Relaxed point defects in Cu3VSe3S (R3m)

Each is one defect in a periodic cell, named by the atoms that it adds and removes. Nearby atoms may have rearranged, and its site needn't be the most stable one. Unless it was free, the lattice is the bulk crystal's, which may come from another functional.

One Se vacancy (Cu18S6Se17V6, charge +2), relaxed in r2SCAN:
47
Lattice="0 -8.9503 -3.25 0 0 9.7499 -11.6268 -2.2376 -3.25" pbc="T T T"
Se -11.606 -8.984 -4.069
S -7.761 -8.963 -3.796
Cu -7.751 -6.766 -3.251
Cu -9.65 -10.062 -3.23
Cu -5.886 -10.059 -3.218
Cu -9.722 -3.354 -3.245
V -7.753 -8.957 -1.585
V -11.592 -2.253 -1.594
V -4.009 -2.19 -1.615
Se -5.864 -3.329 -0.86
Se -9.669 -10.064 -0.818
Se -5.826 -10.062 -0.822
Se -7.745 -6.738 -0.834
Se -9.676 -3.363 -0.837
S -3.855 -6.713 -0.58
S -11.58 -6.728 -0.543
Cu -9.689 -7.826 0.03
Cu -5.755 -7.796 -0.008
Cu -1.951 -7.812 -0.005
Cu -11.602 -4.528 -0.006
Cu -4.16 -4.605 0.056
Cu -1.973 -0.75 0.083
V -3.84 -6.719 1.646
V -11.591 -6.738 1.662
Se -9.678 -7.837 2.434
Se -5.766 -7.822 2.404
Se -1.909 -7.811 2.404
Se -11.622 -4.501 2.426
Se -3.854 -4.486 2.399
Se -1.918 -1.119 2.412
S -7.757 -4.495 2.684
Cu -3.825 -8.978 3.221
Cu -5.84 -5.568 3.225
Cu -1.871 -5.555 3.249
Cu -7.749 -2.297 3.244
Cu -11.595 -9.007 3.269
Cu -9.656 -5.581 3.268
V -7.758 -4.488 4.891
Se -3.947 -8.959 5.639
Se -5.831 -5.595 5.638
Se -9.677 -5.59 5.673
Se -1.912 -5.607 5.672
Se -7.76 -2.271 5.657
S -11.61 -2.246 5.934
S -3.882 -2.241 5.966
Cu -2.007 -3.331 6.185
Cu -5.788 -3.346 6.47

One Se vacancy (Cu18S6Se17V6), relaxed in r2SCAN:
47
Lattice="0 -8.9503 -3.25 0 0 9.7499 -11.6268 -2.2376 -3.25" pbc="T T T"
Se -11.625 -8.994 -4.096
S -7.765 -8.958 -3.805
Cu -7.749 -6.764 -3.254
Cu -9.661 -10.052 -3.233
Cu -5.876 -10.035 -3.219
Cu -9.727 -3.351 -3.238
V -7.753 -8.944 -1.594
V -11.623 -2.268 -1.6
Se -9.673 -10.057 -0.823
Se -5.821 -10.049 -0.829
Se -7.748 -6.722 -0.836
Se -9.703 -3.364 -0.817
Se -5.804 -3.351 -0.844
S -3.841 -6.675 -0.597
S -11.621 -6.723 -0.53
Cu -9.717 -7.811 0.018
Cu -5.753 -7.782 -0.031
Cu -1.974 -7.831 -0.02
Cu -3.885 -4.507 -0.023
Cu -1.933 -1.078 0.01
V -3.85 -6.691 1.622
V -11.62 -6.727 1.68
Se -9.699 -7.844 2.432
Se -5.776 -7.801 2.382
Se -1.933 -7.808 2.4
Se -3.844 -4.461 2.366
Se -1.932 -1.145 2.395
S -7.755 -4.484 2.676
Cu -3.861 -8.949 3.215
Cu -5.834 -5.555 3.217
Cu -7.749 -2.288 3.247
Cu -9.649 -5.582 3.261
Cu -1.91 -5.562 3.272
Cu -0.007 -2.292 3.288
V -7.755 -4.483 4.889
Se -5.823 -5.59 5.637
Se -3.875 -8.946 5.669
Se -9.674 -5.595 5.67
Se -1.934 -5.576 5.703
Se -7.762 -2.266 5.662
Se -0.012 -2.268 5.722
S -3.856 -2.237 5.942
Cu -0.01 -6.798 6.488
Cu -5.792 -3.353 6.455
Cu -1.983 -3.334 6.466
V -4.039 -2.128 8.096
S -0.021 -0.062 9.181

One Se vacancy (Cu18S6Se17V6, charge +1, atomic moments summing to 0.8 μB), relaxed in r2SCAN:
47
Lattice="0 -8.9503 -3.25 0 0 9.7499 -11.6268 -2.2376 -3.25" pbc="T T T"
Se -11.592 -8.98 -4.068
S -7.755 -8.961 -3.796
Cu -9.637 -10.07 -3.224
Cu -5.867 -10.045 -3.207
Cu -7.756 -6.768 -3.238
Cu -9.714 -3.36 -3.233
V -7.747 -8.957 -1.583
V -11.588 -2.252 -1.586
Se -5.866 -3.317 -0.872
Se -9.668 -10.07 -0.819
Se -5.816 -10.066 -0.816
Se -7.74 -6.736 -0.823
Se -9.678 -3.37 -0.826
S -11.581 -6.727 -0.551
S -3.86 -6.716 -0.577
Cu -9.694 -7.83 0.03
Cu -5.761 -7.804 -0.001
Cu -1.946 -7.802 -0.006
Cu -11.604 -4.533 0.01
Cu -4.207 -4.624 0.077
Cu -1.965 -0.719 0.101
V -3.838 -6.719 1.649
V -11.592 -6.738 1.658
Se -9.678 -7.838 2.438
Se -5.761 -7.827 2.412
Se -1.902 -7.809 2.406
Se -11.623 -4.5 2.429
Se -3.86 -4.482 2.406
Se -1.916 -1.112 2.422
S -7.759 -4.493 2.685
Cu -3.818 -8.972 3.221
Cu -5.845 -5.573 3.233
Cu -1.872 -5.557 3.24
Cu -7.748 -2.297 3.249
Cu -11.6 -9.005 3.273
Cu -9.652 -5.589 3.274
V -7.758 -4.493 4.895
Se -3.932 -8.937 5.641
Se -5.829 -5.611 5.648
Se -9.679 -5.6 5.677
Se -1.918 -5.615 5.658
Se -7.755 -2.272 5.662
S -11.603 -2.245 5.935
S -3.92 -2.222 5.92
Cu -2.048 -3.319 6.072
Cu -5.793 -3.374 6.459
V -3.976 -2.184 8.118
